Relaxed crystal structures

SrSc2O2 (R-3m), relaxed in r2SCAN:
{"group": "R-3m", "cell": {"a": 3.299, "c": 25.244}, "sites": [["Sr", "3a", 0, 0, 0], ["Sc", "6c", 0, 0, 0.2193], ["O", "6c", 0, 0, 0.3987]]}

SrSc2O2 (P4/mmm), relaxed in r2SCAN:
{"group": "P4/mmm", "cell": {"a": 4.338, "c": 17.711}, "sites": [["Sc", "1a", 0, 0, 0], ["Sc", "1c", 0.5, 0.5, 0], ["O", "2f", 0, 0.5, 0], ["Sc", "4i", 0, 0.5, 0.1326], ["O", "2g", 0, 0, 0.1273], ["O", "2h", 0.5, 0.5, 0.122], ["Sr", "2g", 0, 0, 0.3196], ["Sr", "1d", 0.5, 0.5, 0.5]]}

SrSc2O2 (P4/mmm), relaxed in r2SCAN:
{"group": "P4/mmm", "cell": {"a": 4.24, "c": 18.845}, "sites": [["O", "1a", 0, 0, 0], ["O", "1c", 0.5, 0.5, 0], ["Sc", "2f", 0, 0.5, 0], ["O", "4i", 0, 0.5, 0.1176], ["Sc", "2g", 0, 0, 0.1197], ["Sc", "2h", 0.5, 0.5, 0.1578], ["Sr", "2g", 0, 0, 0.3239], ["Sr", "1d", 0.5, 0.5, 0.5]]}

SrSc2O2 (P4/mmm), relaxed in r2SCAN:
{"group": "P4/mmm", "cell": {"a": 4.407, "c": 79.932}, "sites": [["Sc", "1a", 0, 0, 0], ["Sc", "1c", 0.5, 0.5, 0], ["O", "2f", 0, 0.5, 0], ["Sc", "4i", 0, 0.5, 0.0286], ["O", "2g", 0, 0, 0.0273], ["O", "2h", 0.5, 0.5, 0.0273], ["O", "4i", 0, 0.5, 0.057], ["Sc", "2g", 0, 0, 0.0551], ["Sc", "2h", 0.5, 0.5, 0.0551], ["Sc", "4i", 0, 0.5, 0.0852], ["O", "2g", 0, 0, 0.0828], ["O", "2h", 0.5, 0.5, 0.0828], ["O", "4i", 0, 0.5, 0.1137], ["Sc", "2g", 0, 0, 0.1111], ["Sc", "2h", 0.5, 0.5, 0.1111], ["Sc", "4i", 0, 0.5, 0.1416], ["O", "2g", 0, 0, 0.1391], ["O", "2h", 0.5, 0.5, 0.1391], ["O", "4i", 0, 0.5, 0.1699], ["Sc", "2g", 0, 0, 0.1679], ["Sc", "2h", 0.5, 0.5, 0.1676], ["Sc", "4i", 0, 0.5, 0.1972], ["O", "2g", 0, 0, 0.1961], ["O", "2h", 0.5, 0.5, 0.1949], ["Sr", "2g", 0, 0, 0.2382], ["Sr", "2h", 0.5, 0.5, 0.2765], ["Sr", "2g", 0, 0, 0.3139], ["Sr", "2h", 0.5, 0.5, 0.3511], ["Sr", "2g", 0, 0, 0.3883], ["Sr", "2h", 0.5, 0.5, 0.4256], ["Sr", "2g", 0, 0, 0.4628], ["Sr", "1d", 0.5, 0.5, 0.5]]}

SrSc2O2 (I4/mmm), relaxed in r2SCAN:
{"group": "I4/mmm", "cell": {"a": 4.369, "c": 42.77}, "sites": [["Sc", "2a", 0, 0, 0], ["Sc", "2b", 0, 0, 0.5], ["Sc", "8g", 0, 0.5, 0.055], ["O", "4e", 0, 0, 0.052], ["O", "4e", 0, 0, 0.4437], ["O", "8g", 0, 0.5, 0.1054], ["Sc", "4e", 0, 0, 0.3942], ["Sr", "4e", 0, 0, 0.1363], ["Sr", "4e", 0, 0, 0.2874]]}

SrSc2O2 (C2/m), relaxed in r2SCAN:
{"group": "C2/m", "cell": {"a": 24.11, "b": 6.37, "c": 5.564, "beta": 90.37}, "sites": [["Sr", "4i", 0.0682, 0, 0.2785], ["Sr", "4i", 0.4275, 0, 0.2876], ["Sc", "4i", 0.1818, 0, 0.6748], ["Sc", "4i", 0.2988, 0, 0.3503], ["Sc", "8j", 0.1899, 0.2572, 0.1667], ["O", "4i", 0.1477, 0, 0.0155], ["O", "4i", 0.3441, 0, 0.032], ["O", "8j", 0.1451, 0.2515, 0.4945]]}

SrSc2O2 (I4/mmm), relaxed in r2SCAN:
{"group": "I4/mmm", "cell": {"a": 4.404, "c": 41.914}, "sites": [["Sc", "2a", 0, 0, 0], ["Sc", "2b", 0, 0, 0.5], ["O", "4c", 0, 0.5, 0], ["Sc", "8g", 0, 0.5, 0.0532], ["O", "4e", 0, 0, 0.4452], ["O", "8g", 0, 0.5, 0.1037], ["Sc", "4e", 0, 0, 0.3948], ["Sr", "4e", 0, 0, 0.1357], ["Sr", "4e", 0, 0, 0.288]]}

SrSc2O2 (I4/mmm), relaxed in r2SCAN:
{"group": "I4/mmm", "cell": {"a": 4.421, "c": 145.742}, "sites": [["Sc", "4c", 0, 0.5, 0], ["Sc", "4e", 0, 0, 0.0145], ["Sc", "4e", 0, 0, 0.4855], ["O", "8g", 0, 0.5, 0.0155], ["Sc", "8g", 0, 0.5, 0.0301], ["O", "4e", 0, 0, 0.0306], ["O", "4e", 0, 0, 0.4695], ["Sc", "4e", 0, 0, 0.0465], ["Sc", "4e", 0, 0, 0.4536], ["O", "8g", 0, 0.5, 0.0451], ["Sc", "8g", 0, 0.5, 0.0606], ["O", "4e", 0, 0, 0.0617], ["O", "4e", 0, 0, 0.4381], ["Sc", "4e", 0, 0, 0.0763], ["Sc", "4e", 0, 0, 0.423], ["O", "8g", 0, 0.5, 0.0765], ["Sc", "8g", 0, 0.5, 0.0924], ["O", "4e", 0, 0, 0.0911], ["O", "4e", 0, 0, 0.4078], ["Sc", "4e", 0, 0, 0.3931], ["O", "8g", 0, 0.5, 0.1069], ["Sr", "4e", 0, 0, 0.1159], ["Sr", "4e", 0, 0, 0.3619], ["Sr", "4e", 0, 0, 0.1591], ["Sr", "4e", 0, 0, 0.3206], ["Sr", "4e", 0, 0, 0.1996], ["Sr", "4e", 0, 0, 0.2803], ["Sr", "4e", 0, 0, 0.2399]]}

SrSc2O2 (I4/mmm), relaxed in r2SCAN:
{"group": "I4/mmm", "cell": {"a": 4.34, "c": 136.956}, "sites": [["Sc", "4c", 0, 0.5, 0], ["Sc", "4e", 0, 0, 0.0185], ["Sc", "4e", 0, 0, 0.4822], ["Sc", "8g", 0, 0.5, 0.0364], ["O", "4e", 0, 0, 0.0347], ["O", "4e", 0, 0, 0.4639], ["Sc", "4e", 0, 0, 0.4483], ["O", "8g", 0, 0.5, 0.052], ["Sc", "8g", 0, 0.5, 0.0675], ["O", "4e", 0, 0, 0.0684], ["O", "4e", 0, 0, 0.433], ["Sc", "4e", 0, 0, 0.0835], ["O", "8g", 0, 0.5, 0.0837], ["Sc", "8g", 0, 0.5, 0.0993], ["O", "4e", 0, 0, 0.0988], ["O", "4e", 0, 0, 0.3992], ["Sc", "4e", 0, 0, 0.3841], ["O", "8g", 0, 0.5, 0.1153], ["Sr", "4e", 0, 0, 0.1255], ["Sr", "4e", 0, 0, 0.3509], ["Sr", "4e", 0, 0, 0.1721], ["Sr", "4e", 0, 0, 0.3054], ["Sr", "4e", 0, 0, 0.2169], ["Sr", "4e", 0, 0, 0.261]]}

SrSc2O2 (P1), no spin, relaxed in r2SCAN:
{"group": "P1", "cell": {"a": 5.357, "b": 5.692, "c": 56.083, "alpha": 91.33, "beta": 90.05, "gamma": 89.93}, "sites": [["Sc", "1a", 0, 0.72, 0.0175], ["Sc", "1a", 0.4974, 0.1397, 0.0171], ["O", "1a", 0.2845, 0.4566, 0.0258], ["O", "1a", 0.2111, 0.9653, 0.0347], ["Sc", "1a", 0.0053, 0.2522, 0.0466], ["Sc", "1a", 0.5009, 0.7049, 0.0464], ["O", "1a", 0.8649, 0.6029, 0.0523], ["O", "1a", 0.6643, 0.0957, 0.0511], ["O", "1a", 0.3615, 0.7812, 0.0802], ["O", "1a", 0.1695, 0.2918, 0.0794], ["Sc", "1a", 0.0104, 0.6455, 0.0864], ["Sc", "1a", 0.5123, 0.1323, 0.0853], ["O", "1a", 0.8108, 0.9232, 0.1004], ["O", "1a", 0.7124, 0.4195, 0.0998], ["Sc", "1a", 0.0127, 0.203, 0.1149], ["Sc", "1a", 0.5101, 0.697, 0.115], ["O", "1a", 0.3608, 0.0579, 0.1208], ["O", "1a", 0.1601, 0.5585, 0.1211], ["O", "1a", 0.8613, 0.243, 0.1484], ["O", "1a", 0.6616, 0.7425, 0.1485], ["Sc", "1a", 0.0107, 0.6011, 0.1549], ["Sc", "1a", 0.5121, 0.1003, 0.1546], ["O", "1a", 0.3111, 0.3801, 0.169], ["O", "1a", 0.2126, 0.8803, 0.1691], ["Sc", "1a", 0.012, 0.1597, 0.1837], ["Sc", "1a", 0.5113, 0.6597, 0.1837], ["O", "1a", 0.8611, 0.5168, 0.1896], ["O", "1a", 0.6628, 0.0168, 0.1896], ["O", "1a", 0.3608, 0.703, 0.2172], ["O", "1a", 0.1633, 0.2029, 0.2172], ["Sc", "1a", 0.0114, 0.5603, 0.2235], ["Sc", "1a", 0.5133, 0.0605, 0.2234], ["O", "1a", 0.8118, 0.8402, 0.2378], ["O", "1a", 0.7129, 0.3402, 0.2378], ["Sc", "1a", 0.0149, 0.119, 0.2524], ["Sc", "1a", 0.51, 0.6192, 0.2524], ["O", "1a", 0.3646, 0.9778, 0.2584], ["O", "1a", 0.1607, 0.4777, 0.2584], ["O", "1a", 0.8675, 0.1612, 0.286], ["O", "1a", 0.6582, 0.6612, 0.286], ["Sc", "1a", 0.0047, 0.5188, 0.292], ["Sc", "1a", 0.5213, 0.0188, 0.292], ["O", "1a", 0.3121, 0.298, 0.3065], ["O", "1a", 0.2139, 0.798, 0.3065], ["Sc", "1a", 0.0297, 0.079, 0.3221], ["Sc", "1a", 0.4965, 0.579, 0.3221], ["O", "1a", 0.852, 0.4331, 0.3265], ["O", "1a", 0.6745, 0.9331, 0.3265], ["O", "1a", 0.334, 0.6517, 0.3553], ["O", "1a", 0.1928, 0.1517, 0.3553], ["Sc", "1a", -0.0085, 0.4824, 0.3592], ["Sc", "1a", 0.5356, 0.9824, 0.3592], ["O", "1a", 0.7959, 0.749, 0.375], ["O", "1a", 0.7313, 0.2491, 0.375], ["Sr", "1a", 0.0047, 0.022, 0.3988], ["Sr", "1a", 0.523, 0.5222, 0.3988], ["Sr", "1a", 0.0166, 0.5446, 0.4627], ["Sr", "1a", 0.5124, 0.0446, 0.4627], ["Sr", "1a", 0.0151, 0.0608, 0.5231], ["Sr", "1a", 0.515, 0.5608, 0.5231], ["Sr", "1a", 0.0157, 0.5756, 0.5834], ["Sr", "1a", 0.5155, 0.0756, 0.5834], ["Sr", "1a", 0.0162, 0.0899, 0.6434], ["Sr", "1a", 0.5161, 0.5899, 0.6434], ["Sr", "1a", 0.0166, 0.604, 0.7033], ["Sr", "1a", 0.5167, 0.1038, 0.7034], ["Sr", "1a", 0.0171, 0.1182, 0.7631], ["Sr", "1a", 0.5171, 0.6171, 0.763], ["Sr", "1a", 0.0175, 0.6419, 0.8231], ["Sr", "1a", 0.5174, 0.1199, 0.8232], ["Sc", "1a", 0.018, 0.1893, 0.8681], ["Sc", "1a", 0.5177, 0.594, 0.8688], ["Sc", "1a", 0.0181, 0.7197, 0.8964], ["Sc", "1a", 0.5177, 0.0787, 0.8964], ["Sc", "1a", 0.0159, 0.2274, 0.925], ["Sc", "1a", 0.5197, 0.5862, 0.9265], ["Sc", "1a", 0.0188, 0.7471, 0.956], ["Sc", "1a", 0.5159, 0.0925, 0.9562], ["Sc", "1a", 0.0087, 0.258, 0.982], ["Sc", "1a", 0.5177, 0.6016, 0.9863]]}

SrSc2O2 (P4/nmm), relaxed in r2SCAN:
{"group": "P4/nmm", "origin": 1, "cell": {"a": 4.398, "c": 63.057}, "sites": [["O", "2a", 0, 0, 0], ["Sc", "2c", 0, 0.5, 0.0017], ["Sc", "4f", 0, 0, 0.0368], ["O", "2c", 0, 0.5, 0.036], ["O", "4f", 0, 0, 0.0747], ["Sc", "2c", 0, 0.5, 0.0707], ["Sc", "2c", 0, 0.5, 0.9272], ["Sc", "4f", 0, 0, 0.1097], ["O", "2c", 0, 0.5, 0.1071], ["O", "2c", 0, 0.5, 0.8918], ["O", "4f", 0, 0, 0.1453], ["Sc", "2c", 0, 0.5, 0.1431], ["Sc", "2c", 0, 0.5, 0.8557], ["Sc", "4f", 0, 0, 0.1808], ["O", "2c", 0, 0.5, 0.1779], ["O", "2c", 0, 0.5, 0.8195], ["O", "4f", 0, 0, 0.2142], ["Sc", "2c", 0, 0.5, 0.7851], ["Sr", "2c", 0, 0.5, 0.2358], ["Sr", "2c", 0, 0.5, 0.7139], ["Sr", "2c", 0, 0.5, 0.3343], ["Sr", "2c", 0, 0.5, 0.6182], ["Sr", "2c", 0, 0.5, 0.4292], ["Sr", "2c", 0, 0.5, 0.5236]]}

SrSc2O2 (P4/nmm), relaxed in r2SCAN:
{"group": "P4/nmm", "origin": 1, "cell": {"a": 4.38, "c": 42.372}, "sites": [["O", "2a", 0, 0, 0], ["Sc", "2c", 0, 0.5, 0.0025], ["Sc", "4f", 0, 0, 0.0547], ["O", "2c", 0, 0.5, 0.054], ["O", "4f", 0, 0, 0.1108], ["Sc", "2c", 0, 0.5, 0.1056], ["Sc", "2c", 0, 0.5, 0.89], ["Sc", "4f", 0, 0, 0.1634], ["O", "2c", 0, 0.5, 0.1584], ["O", "2c", 0, 0.5, 0.8368], ["O", "4f", 0, 0, 0.2134], ["Sc", "2c", 0, 0.5, 0.7857], ["Sr", "2c", 0, 0.5, 0.246], ["Sr", "2c", 0, 0.5, 0.6789], ["Sr", "2c", 0, 0.5, 0.393], ["Sr", "2c", 0, 0.5, 0.5358]]}

SrSc2O2 (Pmmn), relaxed in r2SCAN:
{"group": "Pmmn", "origin": 1, "cell": {"a": 4.339, "b": 4.391, "c": 32.158}, "sites": [["O", "2a", 0, 0, 0.0005], ["Sc", "2b", 0, 0.5, 0.0033], ["Sc", "2a", 0, 0, 0.0716], ["Sc", "2a", 0, 0, 0.928], ["O", "2b", 0, 0.5, 0.0726], ["O", "2a", 0, 0, 0.1408], ["O", "2a", 0, 0, 0.8538], ["Sc", "2b", 0, 0.5, 0.1428], ["Sc", "2b", 0, 0.5, 0.8534], ["O", "2b", 0, 0.5, 0.2105], ["O", "2b", 0, 0.5, 0.7873], ["Sc", "2a", 0, 0, 0.7877], ["Sr", "2a", 0, 0, 0.2534], ["Sr", "2a", 0, 0, 0.6454], ["Sr", "2a", 0, 0, 0.4518]]}

SrSc2O2 (Cmmm), relaxed in r2SCAN:
{"group": "Cmmm", "cell": {"a": 4.384, "b": 95.166, "c": 4.385}, "sites": [["O", "4i", 0, 0.2388, 0], ["O", "4j", 0, 0.2606, 0.5], ["Sc", "4j", 0, 0.2367, 0.5], ["Sc", "4i", 0, 0.2618, 0], ["Sc", "4i", 0, 0.2139, 0], ["Sc", "4j", 0, 0.2862, 0.5], ["O", "4j", 0, 0.2138, 0.5], ["O", "4i", 0, 0.1889, 0], ["O", "4j", 0, 0.311, 0.5], ["Sc", "4j", 0, 0.1911, 0.5], ["Sc", "4i", 0, 0.3109, 0], ["Sc", "4i", 0, 0.1654, 0], ["Sc", "4j", 0, 0.3346, 0.5], ["O", "4j", 0, 0.1677, 0.5], ["O", "4i", 0, 0.3345, 0], ["O", "4i", 0, 0.143, 0], ["O", "4j", 0, 0.3568, 0.5], ["Sc", "4i", 0, 0.3572, 0], ["Sr", "4j", 0, 0.1287, 0.5], ["Sr", "4i", 0, 0.4048, 0], ["Sr", "4j", 0, 0.0632, 0.5], ["Sr", "4i", 0, 0.4683, 0], ["Sr", "2d", 0, 0, 0.5]]}

Sc6O5 (Cmmm), relaxed in r2SCAN:
{"group": "Cmmm", "cell": {"a": 4.413, "b": 13.623, "c": 4.439}, "sites": [["Sc", "2a", 0, 0, 0], ["Sc", "2c", 0.5, 0, 0.5], ["O", "2d", 0, 0, 0.5], ["O", "4i", 0, 0.1714, 0], ["O", "4j", 0, 0.3243, 0.5], ["Sc", "4j", 0, 0.1593, 0.5], ["Sc", "4i", 0, 0.3319, 0]]}

SrSc2O2 (P21), relaxed in r2SCAN:
{"group": "P2_1", "cell": {"a": 5.472, "b": 6.309, "c": 47.224, "beta": 91.15}, "sites": [["Sr", "2a", 0.006, 0, 0.0343], ["Sr", "2a", 0.0131, 0.5003, 0.2436], ["Sr", "2a", 0.0175, 0.5002, 0.103], ["Sr", "2a", 0.0327, 0.0002, 0.172], ["Sr", "2a", 0.4302, 0.5007, 0.7569], ["Sr", "2a", 0.4735, 0.0006, 0.8279], ["Sr", "2a", 0.4819, 0.5001, 0.897], ["Sr", "2a", 0.4942, 0, 0.9657], ["Sc", "2a", 0.0059, 0.4902, 0.5816], ["Sc", "2a", 0.0226, 0.0003, 0.5824], ["Sc", "2a", 0.0341, 0.4933, 0.6959], ["Sc", "2a", 0.0388, 0.9905, 0.6904], ["Sc", "2a", 0.1686, 0.7441, 0.5281], ["Sc", "2a", 0.1733, 0.2467, 0.5281], ["Sc", "2a", 0.1897, 0.237, 0.637], ["Sc", "2a", 0.2039, 0.7478, 0.637], ["Sc", "2a", 0.3, 0.9888, 0.3627], ["Sc", "2a", 0.3094, 0.4968, 0.3633], ["Sc", "2a", 0.3256, 0.4947, 0.4722], ["Sc", "2a", 0.3303, 0.996, 0.4718], ["Sc", "2a", 0.4615, 0.2446, 0.3067], ["Sc", "2a", 0.4641, 0.7396, 0.3059], ["Sc", "2a", 0.4792, 0.7417, 0.4174], ["Sc", "2a", 0.4934, 0.2497, 0.4178], ["O", "2a", 0.0022, 0.995, 0.4999], ["O", "2a", 0.133, 0.2323, 0.3323], ["O", "2a", 0.135, 0.7511, 0.3323], ["O", "2a", 0.1432, 0.7431, 0.3904], ["O", "2a", 0.1576, 0.2463, 0.4473], ["O", "2a", 0.1592, 0.7442, 0.4478], ["O", "2a", 0.2077, 0.2408, 0.7169], ["O", "2a", 0.2093, 0.7446, 0.7168], ["O", "2a", 0.2804, 0.4925, 0.2858], ["O", "2a", 0.3049, 0.9922, 0.2844], ["O", "2a", 0.3436, 0.4965, 0.5526], ["O", "2a", 0.3437, 0.9948, 0.552], ["O", "2a", 0.3538, 0.9992, 0.6095], ["O", "2a", 0.357, 0.4919, 0.6681], ["O", "2a", 0.3754, 0.9933, 0.6673], ["O", "2a", 0.4993, 0.7456, 0.5001]]}

Sc8O7 (P2/c), relaxed in r2SCAN:
{"group": "P2/c", "cell": {"a": 10.486, "b": 6.326, "c": 5.485, "beta": 99.85}, "sites": [["Sc", "4g", 0.127, 0.1252, 0.4605], ["Sc", "4g", 0.1293, 0.3752, 0.9564], ["Sc", "4g", 0.3731, 0.3707, 0.3639], ["Sc", "4g", 0.3744, 0.1202, 0.8799], ["O", "2e", 0, 0.3758, 0.25], ["O", "2e", 0, 0.8739, 0.25], ["O", "2f", 0.5, 0.12, 0.25], ["O", "4g", 0.2377, 0.1244, 0.1612], ["O", "4g", 0.2394, 0.375, 0.6616]]}
